Relaxed crystal structures

Sr2PaF11 (Ibam), relaxed in r2SCAN:
{"group": "Ibam", "cell": {"a": 8.843, "b": 10.721, "c": 11.265}, "sites": [["Sr", "8j", 0.2112, 0.2869, 0], ["Pa", "4a", 0, 0, 0.25], ["F", "4d", 0.5, 0, 0], ["F", "8j", 0.0615, 0.6498, 0], ["F", "16k", 0.0819, 0.158, 0.1418], ["F", "16k", 0.1913, 0.0689, 0.3571]]}

Sr7Pa4MoF44 (P1), relaxed in r2SCAN:
{"group": "P1", "cell": {"a": 8.503, "b": 9.06, "c": 11.465, "alpha": 90.29, "beta": 88.14, "gamma": 87.82}, "sites": [["Mo", "1a", 0.8687, 0.6417, 0.0228], ["Sr", "1a", 0.2084, 0.2862, -0.0151], ["Sr", "1a", 0.3408, 0.8359, 0.0115], ["Sr", "1a", 0.6986, 0.202, -0.0524], ["Sr", "1a", 0.3926, 0.1429, 0.47], ["Sr", "1a", 0.7024, 0.8216, 0.5], ["Sr", "1a", 0.8163, 0.3549, 0.5343], ["Sr", "1a", 0.1845, 0.7755, 0.4921], ["Pa", "1a", 0.4624, 0.4966, 0.7441], ["Pa", "1a", 0.4906, 0.4835, 0.2553], ["Pa", "1a", -0.036, 0.0316, 0.2541], ["Pa", "1a", 0.0631, 0.0243, 0.7665], ["F", "1a", 0.5001, 0.0143, -0.1025], ["F", "1a", -0.0211, 0.4609, 0.0505], ["F", "1a", 0.9673, 0.2338, -0.1258], ["F", "1a", 0.0835, 0.6905, 0.0084], ["F", "1a", 0.4327, 0.0985, 0.0483], ["F", "1a", 0.6969, 0.7697, 0.0045], ["F", "1a", 0.898, 0.7799, 0.1433], ["F", "1a", 0.2491, 0.1774, 0.7847], ["F", "1a", 0.0932, 0.199, 0.1682], ["F", "1a", 0.8974, 0.6735, 0.8659], ["F", "1a", 0.485, 0.6726, 0.8628], ["F", "1a", 0.6185, 0.3239, 0.1464], ["F", "1a", 0.4686, 0.3595, 0.9044], ["F", "1a", 0.4652, 0.6979, 0.1716], ["F", "1a", 0.2304, 0.4846, 0.816], ["F", "1a", 0.7516, 0.5689, 0.1543], ["F", "1a", 0.7354, 0.5003, 0.9544], ["F", "1a", 0.3275, 0.4681, 0.1131], ["F", "1a", 0.3544, 0.6522, 0.6305], ["F", "1a", 0.5864, 0.3501, 0.4042], ["F", "1a", 0.6699, 0.3396, 0.7367], ["F", "1a", 0.3087, 0.5809, 0.3656], ["F", "1a", 0.0679, 0.4958, 0.5992], ["F", "1a", 0.5689, 0.0068, 0.6473], ["F", "1a", 0.437, 0.8808, 0.4447], ["F", "1a", 0.681, 0.1028, 0.5199], ["F", "1a", 0.9392, 0.6, 0.4884], ["F", "1a", 0.1188, 0.3373, 0.485], ["F", "1a", 0.4061, 0.347, 0.6122], ["F", "1a", 0.6376, 0.6163, 0.3667], ["F", "1a", 0.6539, 0.5872, 0.6308], ["F", "1a", 0.3502, 0.2946, 0.2933], ["F", "1a", 0.8866, 0.2249, 0.3499], ["F", "1a", 0.1989, 0.8281, 0.8048], ["F", "1a", -0.0443, 0.8377, 0.3753], ["F", "1a", 0.9516, 0.1723, 0.6483], ["F", "1a", 0.7265, 0.9849, 0.3062], ["F", "1a", 0.2267, 0.0007, 0.6112], ["F", "1a", 0.1438, 0.048, 0.3875], ["F", "1a", 0.9601, 0.8684, 0.6353], ["F", "1a", 0.8405, 0.0666, 0.0958], ["F", "1a", 0.136, 1.0206, 0.9577], ["F", "1a", 0.1637, 0.901, 0.1831], ["F", "1a", 0.8391, -0.0188, 0.846]]}

Sr8Pa3IrF44 (P1), relaxed in r2SCAN:
{"group": "P1", "cell": {"a": 8.651, "b": 9.497, "c": 10.672, "alpha": 89.94, "beta": 90.31, "gamma": 91.12}, "sites": [["Sr", "1a", 0.7888, 0.7131, 0], ["Sr", "1a", 0.1356, 0.4229, 0.0773], ["Sr", "1a", 0.2767, 0.818, 0.0154], ["Sr", "1a", 0.652, 0.3004, 0.0819], ["Sr", "1a", 0.2057, 0.2857, 0.5303], ["Sr", "1a", 0.7493, 0.8119, 0.5829], ["Sr", "1a", 0.7094, 0.2619, 0.5104], ["Sr", "1a", 0.207, 0.8336, 0.5763], ["Ir", "1a", 0.4525, 0.5475, 0.763], ["Pa", "1a", 0.456, 0.5415, 0.3115], ["Pa", "1a", -0.0276, 0.0214, 0.2952], ["Pa", "1a", -0.0399, 0.1037, 0.7953], ["F", "1a", 0.4945, 0.0275, -0.0074], ["F", "1a", -0.1224, 0.4575, 0.1643], ["F", "1a", 0.8554, 0.4507, -0.017], ["F", "1a", 0.0586, 0.6646, 0.0129], ["F", "1a", 0.4391, 0.1778, -0.0521], ["F", "1a", 0.5516, 0.847, 0.0436], ["F", "1a", 0.8677, 0.8716, 0.1685], ["F", "1a", 0.0844, 0.2658, 0.898], ["F", "1a", 0.073, 0.1855, 0.1773], ["F", "1a", 0.8348, 0.8996, 0.8346], ["F", "1a", 0.3501, 0.7333, 0.7927], ["F", "1a", 0.4012, 0.3742, 0.1598], ["F", "1a", 0.5654, 0.484, 0.9111], ["F", "1a", 0.3054, 0.6324, 0.1676], ["F", "1a", 0.304, 0.5256, 0.9003], ["F", "1a", 0.6042, 0.5892, 0.1504], ["F", "1a", 0.6171, 0.6915, 0.8035], ["F", "1a", 0.2247, 0.4376, 0.3394], ["F", "1a", 0.2762, 0.5642, 0.6462], ["F", "1a", 0.6373, 0.3769, 0.3076], ["F", "1a", 0.6163, 0.4268, 0.7061], ["F", "1a", 0.33, 0.7036, 0.4075], ["F", "1a", -0.1296, 0.48, 0.4519], ["F", "1a", 0.4672, 0.0372, 0.5198], ["F", "1a", 0.4821, 0.9007, 0.6273], ["F", "1a", 0.4532, 0.1672, 0.4157], ["F", "1a", 0.9262, 0.5819, 0.5634], ["F", "1a", -0.0363, 0.283, 0.6593], ["F", "1a", 0.3597, 0.3627, 0.7442], ["F", "1a", 0.6317, 0.6779, 0.3902], ["F", "1a", 0.5308, 0.6295, 0.6098], ["F", "1a", 0.4579, 0.417, 0.4863], ["F", "1a", 0.9632, 0.2224, 0.4088], ["F", "1a", -0.0143, 0.7074, 0.6843], ["F", "1a", -0.0184, 0.8276, 0.4128], ["F", "1a", 0.734, 0.1152, 0.6958], ["F", "1a", 0.7693, 1.0129, 0.431], ["F", "1a", 0.1937, 0.1032, 0.6978], ["F", "1a", 0.1708, 0.0428, 0.4309], ["F", "1a", 0.9685, 0.971, 0.6247], ["F", "1a", 0.7762, 0.1296, 0.2118], ["F", "1a", 0.1091, 0.9764, 0.9108], ["F", "1a", 0.1655, 0.9261, 0.1999], ["F", "1a", 0.8053, 0.1584, 0.9421]]}

Sr8Pa3RuF44 (P1), relaxed in r2SCAN:
{"group": "P1", "cell": {"a": 8.681, "b": 10.112, "c": 10.337, "alpha": 91.02, "beta": 90.36, "gamma": 87.24}, "sites": [["Sr", "1a", 0.7888, 0.7131, 0], ["Sr", "1a", 0.1993, 0.2406, -0.0742], ["Sr", "1a", 0.2601, 0.7682, -0.0844], ["Sr", "1a", 0.7425, 0.1743, -0.0079], ["Sr", "1a", 0.2436, 0.2503, 0.49], ["Sr", "1a", 0.7472, 0.6981, 0.4123], ["Sr", "1a", 0.6862, 0.2122, 0.4208], ["Sr", "1a", 0.2647, 0.6989, 0.49], ["Ru", "1a", 0.5672, 0.4483, 0.7365], ["Pa", "1a", 0.4484, 0.4898, 0.2222], ["Pa", "1a", -0.0133, -0.0344, 0.226], ["Pa", "1a", -0.0259, -0.0238, 0.7179], ["F", "1a", 0.4917, -0.0256, -0.0331], ["F", "1a", -0.0064, 0.466, -0.0176], ["F", "1a", 0.9545, 0.3283, 0.0569], ["F", "1a", 0.0382, 0.6118, -0.0933], ["F", "1a", 0.4544, 0.1324, 0.013], ["F", "1a", 0.5369, 0.8126, -0.0819], ["F", "1a", 0.9157, 0.7544, 0.2107], ["F", "1a", -0.0415, 0.1689, 0.8214], ["F", "1a", 0.0308, 0.0849, 0.0566], ["F", "1a", 0.9812, 0.8479, 0.893], ["F", "1a", 0.4035, 0.598, 1.041], ["F", "1a", 0.6057, 0.3646, 0.1023], ["F", "1a", 0.4574, 0.362, 0.8608], ["F", "1a", 0.2364, 0.6031, 0.2489], ["F", "1a", 0.2185, 0.2968, 0.7094], ["F", "1a", 0.6607, 0.6124, 0.1732], ["F", "1a", 0.6349, 0.5681, 0.8612], ["F", "1a", 0.289, 0.3713, 0.1133], ["F", "1a", 0.3946, 0.5628, 0.7039], ["F", "1a", 0.652, 0.4534, 0.3644], ["F", "1a", 0.7338, 0.3358, 0.7807], ["F", "1a", 0.3364, 0.4712, 0.4343], ["F", "1a", -0.0199, 0.4456, 0.4759], ["F", "1a", 0.4946, -0.0795, 0.5352], ["F", "1a", 0.5273, 0.7704, 0.5923], ["F", "1a", 0.4629, 0.0809, 0.4733], ["F", "1a", 1.0055, 0.6145, 0.4727], ["F", "1a", -0.0485, 0.2853, 0.4838], ["F", "1a", 0.5163, 0.3241, 0.6077], ["F", "1a", 0.482, 0.6824, 0.3485], ["F", "1a", 0.6834, 0.5339, 0.6156], ["F", "1a", 0.4489, 0.2796, 0.3077], ["F", "1a", 0.823, 0.1543, 0.2267], ["F", "1a", 0.1596, 0.7988, 0.6896], ["F", "1a", 0.0986, 0.8651, 0.3869], ["F", "1a", 0.8236, 0.0921, 0.591], ["F", "1a", 0.7969, 0.9459, 0.3635], ["F", "1a", 0.1293, 0.0478, 0.5804], ["F", "1a", 0.1228, 0.1142, 0.3109], ["F", "1a", 0.864, 0.8235, 0.6104], ["F", "1a", 0.7883, -0.0559, 0.0866], ["F", "1a", 0.1949, 1.0057, 0.8366], ["F", "1a", 0.1759, 0.8658, 0.1236], ["F", "1a", 0.756, -0.0047, 0.8203]]}

Sr8Pa3IrF44 (P1), relaxed in HSEsol:
{"group": "P1", "cell": {"a": 8.377, "b": 9.288, "c": 11.107, "alpha": 88.26, "beta": 90.34, "gamma": 90.85}, "sites": [["Sr", "1a", 0.7888, 0.7131, 0], ["Sr", "1a", 0.1118, 0.4456, 0.0385], ["Sr", "1a", 0.2711, 0.8532, 0.0119], ["Sr", "1a", 0.7082, 0.3407, 0.0969], ["Sr", "1a", 0.1751, 0.2818, 0.5113], ["Sr", "1a", 0.7806, 0.7778, 0.5382], ["Sr", "1a", 0.6599, 0.2235, 0.5229], ["Sr", "1a", 0.2309, 0.8829, 0.527], ["Ir", "1a", 0.4532, 0.5763, 0.7332], ["Pa", "1a", 0.4347, 0.5311, 0.2933], ["Pa", "1a", -0.0695, 0.0388, 0.2716], ["Pa", "1a", -0.0759, 0.1183, 0.7872], ["F", "1a", 0.4914, -0.0233, -0.1665], ["F", "1a", -0.096, 0.5219, 0.1597], ["F", "1a", 0.8468, 0.4678, -0.0545], ["F", "1a", 0.0722, 0.6884, -0.0256], ["F", "1a", 0.3548, 0.2013, -0.0468], ["F", "1a", 0.5379, 0.8227, 0.0026], ["F", "1a", 0.8537, 0.8652, 0.1674], ["F", "1a", 0.0793, 0.2837, 0.8552], ["F", "1a", -0.0161, 0.2321, 0.1614], ["F", "1a", 0.8325, 0.9116, 0.8438], ["F", "1a", 0.3404, 0.742, 0.7724], ["F", "1a", 0.4568, 0.132, 0.0321], ["F", "1a", 0.698, 0.2134, 0.749], ["F", "1a", 0.2908, 0.6412, 0.1542], ["F", "1a", 0.3167, 0.5212, 0.8613], ["F", "1a", 0.6014, 0.5857, 0.1506], ["F", "1a", 0.5833, 0.4967, 0.8538], ["F", "1a", 0.3992, 0.382, 0.1412], ["F", "1a", 0.2568, 0.5526, 0.6539], ["F", "1a", 0.6151, 0.3606, 0.3112], ["F", "1a", 0.6342, 0.5192, 0.6457], ["F", "1a", 0.3144, 0.7026, 0.3815], ["F", "1a", -0.0675, 0.5289, 0.4726], ["F", "1a", 0.4415, 0.0319, 0.7223], ["F", "1a", 0.4649, 0.6991, 0.5914], ["F", "1a", 0.4015, 0.1125, 0.524], ["F", "1a", 0.9193, 0.5315, 0.3445], ["F", "1a", 0.2114, 0.417, 0.3195], ["F", "1a", 0.4264, 0.3776, 0.715], ["F", "1a", 0.619, 0.6513, 0.3838], ["F", "1a", 0.6122, 0.7174, 0.7663], ["F", "1a", 0.4294, 0.418, 0.4743], ["F", "1a", 0.9034, 0.218, 0.3967], ["F", "1a", 0.0247, 0.7669, 0.6234], ["F", "1a", -0.0124, 0.8513, 0.3902], ["F", "1a", 0.9381, 0.2889, 0.6344], ["F", "1a", 0.73, 0.9878, 0.4004], ["F", "1a", 0.1129, 0.0725, 0.6484], ["F", "1a", 0.1514, 0.0772, 0.3808], ["F", "1a", 0.8012, 1.0151, 0.6256], ["F", "1a", 0.7103, 0.1088, 0.194], ["F", "1a", 0.1171, 1.0068, 0.8791], ["F", "1a", 0.1329, 0.9841, 0.1628], ["F", "1a", 0.8238, 0.1591, 0.958]]}

Sr8Pa3IrF44 (P1), no spin, relaxed in r2SCAN:
{"group": "P1", "cell": {"a": 8.661, "b": 8.737, "c": 11.071, "alpha": 89.92, "beta": 89.55, "gamma": 91.98}, "sites": [["Sr", "1a", 0.7888, 0.7131, 0], ["Sr", "1a", 0.1088, 0.4107, 0.0787], ["Sr", "1a", 0.2841, 0.8165, 0.0108], ["Sr", "1a", 0.6915, 0.1885, 0.0549], ["Sr", "1a", 0.135, 0.3189, 0.5096], ["Sr", "1a", 0.813, 0.7211, 0.5725], ["Sr", "1a", 0.6584, 0.1726, 0.5088], ["Sr", "1a", 0.2518, 0.8228, 0.5397], ["Ir", "1a", 0.4657, 0.5209, 0.7654], ["Pa", "1a", 0.4721, 0.4827, 0.2884], ["Pa", "1a", -0.0315, -0.0113, 0.2885], ["Pa", "1a", -0.0518, 0.0593, 0.7776], ["F", "1a", 0.4855, -0.0309, -0.1785], ["F", "1a", -0.098, 0.4782, 0.2554], ["F", "1a", 0.8281, 0.437, 0.0595], ["F", "1a", 0.0639, 0.6493, -0.0126], ["F", "1a", 0.253, 0.1781, -0.0312], ["F", "1a", 0.5598, 0.8996, 0.0135], ["F", "1a", 0.9214, 0.7886, 0.182], ["F", "1a", 0.0412, 0.2515, 0.8972], ["F", "1a", -0.025, 0.1812, 0.1583], ["F", "1a", 0.8722, 0.7986, 0.7945], ["F", "1a", 0.3437, 0.7001, 0.7881], ["F", "1a", 0.391, 0.0948, 0.0099], ["F", "1a", 0.7506, 0.1877, 0.8398], ["F", "1a", 0.3111, 0.6039, 0.1533], ["F", "1a", 0.3441, 0.4879, 0.9083], ["F", "1a", 0.6111, 0.6309, 0.1771], ["F", "1a", 0.6097, 0.4788, 0.892], ["F", "1a", 0.4656, 0.3518, 0.12], ["F", "1a", 0.2705, 0.4626, 0.7001], ["F", "1a", 0.6305, 0.2942, 0.2997], ["F", "1a", 0.6432, 0.4543, 0.6751], ["F", "1a", 0.3444, 0.6464, 0.3903], ["F", "1a", 0.0493, 0.5764, 0.5625], ["F", "1a", 0.4527, -0.0137, 0.6917], ["F", "1a", 0.4595, 0.6165, 0.6091], ["F", "1a", 0.4598, -0.0126, 0.496], ["F", "1a", 0.9594, 0.5131, 0.3779], ["F", "1a", 0.2352, 0.3674, 0.2878], ["F", "1a", 0.4573, 0.3067, 0.7756], ["F", "1a", 0.6462, 0.5738, 0.4158], ["F", "1a", 0.6107, 0.6918, 0.7745], ["F", "1a", 0.4251, 0.3486, 0.4654], ["F", "1a", 0.9111, 0.2002, 0.3932], ["F", "1a", 0.0184, 0.914, 0.6165], ["F", "1a", 0.0377, 0.7951, 0.3963], ["F", "1a", 0.8958, 0.2438, 0.6339], ["F", "1a", 0.7862, 0.9307, 0.4281], ["F", "1a", 0.1593, 0.1549, 0.6864], ["F", "1a", 0.1626, 0.0615, 0.4095], ["F", "1a", 0.7462, 0.9872, 0.6615], ["F", "1a", 0.7385, 0.0122, 0.2139], ["F", "1a", 0.1437, 0.9348, 0.8463], ["F", "1a", 0.176, 0.9596, 0.1778], ["F", "1a", 0.881, -0.0094, 0.9691]]}

Sr7Pa4TiF44 (P1), relaxed in r2SCAN:
{"group": "P1", "cell": {"a": 8.247, "b": 10.345, "c": 10.652, "alpha": 89.6, "beta": 88.32, "gamma": 92.37}, "sites": [["Ti", "1a", 0.8004, 0.7332, 0.0237], ["Sr", "1a", 0.244, 0.2384, -0.0311], ["Sr", "1a", 0.3382, 0.8495, 0.0037], ["Sr", "1a", 0.7217, 0.2201, 0.0195], ["Sr", "1a", 0.2972, 0.2229, 0.5217], ["Sr", "1a", 0.6927, 0.7637, 0.4937], ["Sr", "1a", 0.8135, 0.3496, 0.5244], ["Sr", "1a", 0.1912, 0.7087, 0.4712], ["Pa", "1a", 0.5036, 0.516, 0.7696], ["Pa", "1a", 0.4805, 0.5147, 0.2484], ["Pa", "1a", -0.0013, 0.0422, 0.25], ["Pa", "1a", -0.0166, -0.0065, 0.7252], ["F", "1a", 0.4682, 0.0762, -0.0667], ["F", "1a", -0.0334, 0.4487, -0.0687], ["F", "1a", 0.9609, 0.3286, -0.1364], ["F", "1a", -0.023, 0.6337, 0.025], ["F", "1a", 0.4532, 0.1402, 0.1045], ["F", "1a", 0.6271, 0.8448, 0.0201], ["F", "1a", 0.9181, 0.8497, 0.1267], ["F", "1a", 0.1815, 0.1478, 0.7546], ["F", "1a", 0.0002, 0.2192, 0.1157], ["F", "1a", 0.8763, 0.8159, 0.8759], ["F", "1a", 0.3763, 0.6659, 0.865], ["F", "1a", 0.6669, 0.4033, 0.1554], ["F", "1a", 0.5357, 0.3515, 0.9062], ["F", "1a", 0.3828, 0.6576, 0.1247], ["F", "1a", 0.273, 0.4195, 0.8144], ["F", "1a", 0.7024, 0.6593, 0.1743], ["F", "1a", 0.6744, 0.6035, 0.9407], ["F", "1a", 0.3406, 0.4041, 0.1144], ["F", "1a", 0.3752, 0.5866, 0.6089], ["F", "1a", 0.6474, 0.5202, 0.4084], ["F", "1a", 0.7461, 0.453, 0.7283], ["F", "1a", 0.2471, 0.5227, 0.3386], ["F", "1a", -0.0863, 0.5914, 0.53], ["F", "1a", 0.4981, 0.0036, 0.5203], ["F", "1a", 0.4121, 0.8521, 0.5656], ["F", "1a", 0.586, 0.1467, 0.4802], ["F", "1a", 0.928, 0.6782, 0.3673], ["F", "1a", 0.0904, 0.361, 0.5409], ["F", "1a", 0.5002, 0.3571, 0.6302], ["F", "1a", 0.4663, 0.705, 0.3562], ["F", "1a", 0.6427, 0.6808, 0.7011], ["F", "1a", 0.4523, 0.335, 0.3488], ["F", "1a", 0.9058, 0.1944, 0.3637], ["F", "1a", 0.0194, 0.8135, 0.6269], ["F", "1a", 0.1531, 0.8855, 0.3038], ["F", "1a", 0.8672, 0.1697, 0.6745], ["F", "1a", 0.8502, 0.9363, 0.3876], ["F", "1a", 0.0979, 0.0396, 0.5421], ["F", "1a", 0.2117, 0.1424, 0.3105], ["F", "1a", 0.7517, 0.9311, 0.6659], ["F", "1a", 0.7622, 0.0552, 0.173], ["F", "1a", 0.1771, 0.9091, 0.8276], ["F", "1a", 0.1607, 1.0181, 0.0774], ["F", "1a", 0.9037, 0.0754, 0.9037]]}

Sr7Pa4WF44 (P1), relaxed in r2SCAN:
{"group": "P1", "cell": {"a": 8.696, "b": 9.687, "c": 10.508, "alpha": 91.56, "beta": 88.79, "gamma": 85.71}, "sites": [["W", "1a", 0.8361, 0.7045, 0.0245], ["Sr", "1a", 0.1886, 0.2562, -0.0395], ["Sr", "1a", 0.3277, 0.8718, 0.0455], ["Sr", "1a", 0.7112, 0.1719, 0.0207], ["Sr", "1a", 0.3423, 0.2325, 0.5719], ["Sr", "1a", 0.6706, 0.7938, 0.4605], ["Sr", "1a", 0.8245, 0.3839, 0.5127], ["Sr", "1a", 0.1501, 0.6424, 0.5198], ["Pa", "1a", 0.47, 0.5236, 0.8197], ["Pa", "1a", 0.472, 0.5033, 0.2352], ["Pa", "1a", 0.0285, 0.0398, 0.3054], ["Pa", "1a", 0.0238, -0.0027, 0.7003], ["F", "1a", 0.4954, 0.0549, 0.1411], ["F", "1a", -0.0712, 0.5467, -0.0513], ["F", "1a", 0.9359, 0.2794, 0.022], ["F", "1a", 0.0453, 0.743, 0.0285], ["F", "1a", 0.442, 0.0843, -0.0365], ["F", "1a", 0.6592, 0.8258, 0.0618], ["F", "1a", 0.8693, 0.7421, 0.1961], ["F", "1a", 0.1091, 0.2073, 0.7398], ["F", "1a", 0.1753, 0.0958, 0.1426], ["F", "1a", 0.8516, 0.8318, 0.896], ["F", "1a", 0.3824, 0.7358, 0.8417], ["F", "1a", 0.6338, 0.3282, 0.206], ["F", "1a", 0.571, 0.3989, 0.969], ["F", "1a", 0.4215, 0.6206, 0.0549], ["F", "1a", 0.2471, 0.4973, 0.8954], ["F", "1a", 0.7248, 0.5702, 0.1127], ["F", "1a", 0.6817, 0.6473, 0.8959], ["F", "1a", 0.3255, 0.3731, 0.1341], ["F", "1a", 0.3492, 0.4994, 0.6428], ["F", "1a", 0.6348, 0.5289, 0.3901], ["F", "1a", 0.6686, 0.4311, 0.716], ["F", "1a", 0.2536, 0.5955, 0.3016], ["F", "1a", 0.0234, 0.4702, 0.6646], ["F", "1a", 0.5335, 0.0402, 0.5], ["F", "1a", 0.4091, 0.7485, 0.5392], ["F", "1a", 0.6247, 0.2147, 0.5435], ["F", "1a", 0.8863, 0.6261, 0.476], ["F", "1a", 0.1101, 0.3888, 0.5032], ["F", "1a", 0.4169, 0.2994, 0.7903], ["F", "1a", 0.5055, 0.726, 0.2704], ["F", "1a", 0.5713, 0.6686, 0.6478], ["F", "1a", 0.4017, 0.38, 0.3895], ["F", "1a", 0.9242, 0.245, 0.3147], ["F", "1a", 0.0925, 0.7815, 0.7149], ["F", "1a", 0.0725, 0.8923, 0.4762], ["F", "1a", 0.9604, 0.1353, 0.5379], ["F", "1a", 0.811, 0.9723, 0.3638], ["F", "1a", 0.2571, 0.0005, 0.6364], ["F", "1a", 0.2227, 0.1205, 0.3905], ["F", "1a", 0.8252, 0.9013, 0.6334], ["F", "1a", 0.895, 0.0137, 0.1345], ["F", "1a", 0.1368, 0.9929, 0.8897], ["F", "1a", 0.1629, 0.8574, 0.2389], ["F", "1a", 0.8394, 0.0987, 0.8147]]}

Sr7Pa4ZrF44 (P1), relaxed in r2SCAN:
{"group": "P1", "cell": {"a": 8.337, "b": 10.097, "c": 10.429, "alpha": 90.7, "beta": 90.68, "gamma": 89.1}, "sites": [["Zr", "1a", 0.8687, 0.6888, 0.0013], ["Sr", "1a", 0.1863, 0.2758, -0.0083], ["Sr", "1a", 0.3703, 0.8454, -0.0205], ["Sr", "1a", 0.7136, 0.1792, 0.0397], ["Sr", "1a", 0.2594, 0.2645, 0.5241], ["Sr", "1a", 0.7833, 0.7285, 0.4666], ["Sr", "1a", 0.7306, 0.2775, 0.4452], ["Sr", "1a", 0.2778, 0.7198, 0.5558], ["Pa", "1a", 0.5383, 0.4823, 0.75], ["Pa", "1a", 0.4998, 0.5268, 0.2413], ["Pa", "1a", 0.0203, -0.0274, 0.2611], ["Pa", "1a", -0.0307, 0.0221, 0.7601], ["F", "1a", 0.4973, 0.0294, 0.1139], ["F", "1a", -0.022, 0.4943, -0.0148], ["F", "1a", 0.9376, 0.3538, 0.1127], ["F", "1a", 0.1051, 0.7208, -0.0065], ["F", "1a", 0.4338, 0.1295, -0.0372], ["F", "1a", 0.6685, 0.8021, 0.0085], ["F", "1a", 0.9132, 0.7568, 0.1857], ["F", "1a", -0.0572, 0.1996, 0.8924], ["F", "1a", 0.1564, 0.1271, 0.1738], ["F", "1a", 0.907, 0.8213, 0.8499], ["F", "1a", 0.4179, 0.679, 0.7959], ["F", "1a", 0.6146, 0.3312, 0.2032], ["F", "1a", 0.6416, 0.3632, 0.8993], ["F", "1a", 0.4131, 0.6303, 0.0771], ["F", "1a", 0.3447, 0.4285, 0.8733], ["F", "1a", 0.7162, 0.5664, 0.1078], ["F", "1a", 0.7349, 0.6047, 0.8457], ["F", "1a", 0.3159, 0.3996, 0.1645], ["F", "1a", 0.3092, 0.487, 0.6309], ["F", "1a", 0.7253, 0.5122, 0.3646], ["F", "1a", 0.7461, 0.4282, 0.6414], ["F", "1a", 0.2983, 0.6047, 0.3479], ["F", "1a", 0.0125, 0.5029, 0.5162], ["F", "1a", 0.5, 0.001, 0.4882], ["F", "1a", 0.5259, 0.8578, 0.5619], ["F", "1a", 0.4789, 0.1498, 0.4073], ["F", "1a", 1.0031, 0.6385, 0.6141], ["F", "1a", 0.0169, 0.3624, 0.4212], ["F", "1a", 0.5007, 0.2866, 0.6615], ["F", "1a", 0.5647, 0.7227, 0.3054], ["F", "1a", 0.5609, 0.6192, 0.5828], ["F", "1a", 0.463, 0.3994, 0.4135], ["F", "1a", 0.8647, 0.1596, 0.265], ["F", "1a", 0.17, 0.9013, 0.6852], ["F", "1a", 0.0668, 0.8137, 0.4078], ["F", "1a", 0.881, 0.158, 0.6137], ["F", "1a", 0.7963, 0.9376, 0.3519], ["F", "1a", 0.166, 0.1682, 0.7222], ["F", "1a", 0.1184, 0.0736, 0.4279], ["F", "1a", 0.8637, 0.9009, 0.6139], ["F", "1a", 0.8982, -0.0142, 0.0775], ["F", "1a", 0.1454, 1.0009, 0.9195], ["F", "1a", 0.2275, 0.873, 0.1899], ["F", "1a", 0.7311, 0.0391, 0.8325]]}

Sr7Pa4HfF44 (P1), relaxed in r2SCAN:
{"group": "P1", "cell": {"a": 8.313, "b": 9.772, "c": 10.93, "alpha": 89.57, "beta": 89.99, "gamma": 91.75}, "sites": [["Hf", "1a", 0.8396, 0.7016, -0.0169], ["Sr", "1a", 0.2223, 0.2531, 0.0186], ["Sr", "1a", 0.3542, 0.8539, -0.0078], ["Sr", "1a", 0.7248, 0.2471, -0.0002], ["Sr", "1a", 0.2215, 0.2551, 0.4641], ["Sr", "1a", 0.7374, 0.7474, 0.4989], ["Sr", "1a", 0.7208, 0.3048, 0.4773], ["Sr", "1a", 0.2465, 0.7616, 0.518], ["Pa", "1a", 0.4812, 0.5097, 0.7386], ["Pa", "1a", 0.4969, 0.4939, 0.2274], ["Pa", "1a", 0.001, -0.0185, 0.2717], ["Pa", "1a", -0.016, 0.0458, 0.7567], ["F", "1a", 0.4567, 0.0974, 0.0938], ["F", "1a", -0.1206, 0.4894, -0.0454], ["F", "1a", 0.975, 0.3866, 0.0877], ["F", "1a", 0.0783, 0.703, -0.0088], ["F", "1a", 0.4516, 0.1186, -0.0811], ["F", "1a", 0.6471, 0.8231, -0.0094], ["F", "1a", 0.8936, 0.8267, 0.1328], ["F", "1a", -0.0074, 0.2299, 0.8766], ["F", "1a", 0.175, 0.1538, 0.2368], ["F", "1a", 0.9038, 0.8339, 0.8432], ["F", "1a", 0.3844, 0.6511, 0.8673], ["F", "1a", 0.4909, 0.4022, 0.0413], ["F", "1a", 0.6308, 0.3558, 0.8128], ["F", "1a", 0.408, 0.6737, 0.1463], ["F", "1a", 0.3087, 0.3836, 0.8355], ["F", "1a", 0.7117, 0.601, 0.1215], ["F", "1a", 0.696, 0.6239, 0.8414], ["F", "1a", 0.2622, 0.4086, 0.1939], ["F", "1a", 0.2685, 0.5436, 0.6331], ["F", "1a", 0.6859, 0.3392, 0.2134], ["F", "1a", 0.6869, 0.5165, 0.6072], ["F", "1a", 0.3522, 0.5611, 0.3809], ["F", "1a", -0.012, 0.551, 0.5294], ["F", "1a", 0.4957, -0.0363, 0.4697], ["F", "1a", 0.4864, 0.7989, 0.3917], ["F", "1a", 0.4961, 0.1103, 0.5362], ["F", "1a", 0.9816, 0.683, 0.6233], ["F", "1a", -0.006, 0.4088, 0.4333], ["F", "1a", 0.4551, 0.3432, 0.6005], ["F", "1a", 0.6779, 0.5482, 0.3665], ["F", "1a", 0.5025, 0.7181, 0.6401], ["F", "1a", 0.4651, 0.315, 0.3575], ["F", "1a", 0.9291, 0.158, 0.3848], ["F", "1a", 0.1667, 0.9011, 0.6985], ["F", "1a", 0.007, 0.784, 0.3773], ["F", "1a", 0.8682, 0.1998, 0.6418], ["F", "1a", 0.7659, 0.9367, 0.3378], ["F", "1a", 0.1733, 0.1655, 0.6694], ["F", "1a", 0.1673, -0.0006, 0.4344], ["F", "1a", 0.8655, 0.9378, 0.6075], ["F", "1a", 0.906, 0.0985, 0.12], ["F", "1a", 0.1409, 1.0146, 0.9243], ["F", "1a", 0.2007, 0.8961, 0.181], ["F", "1a", 0.7591, 0.0605, 0.8472]]}
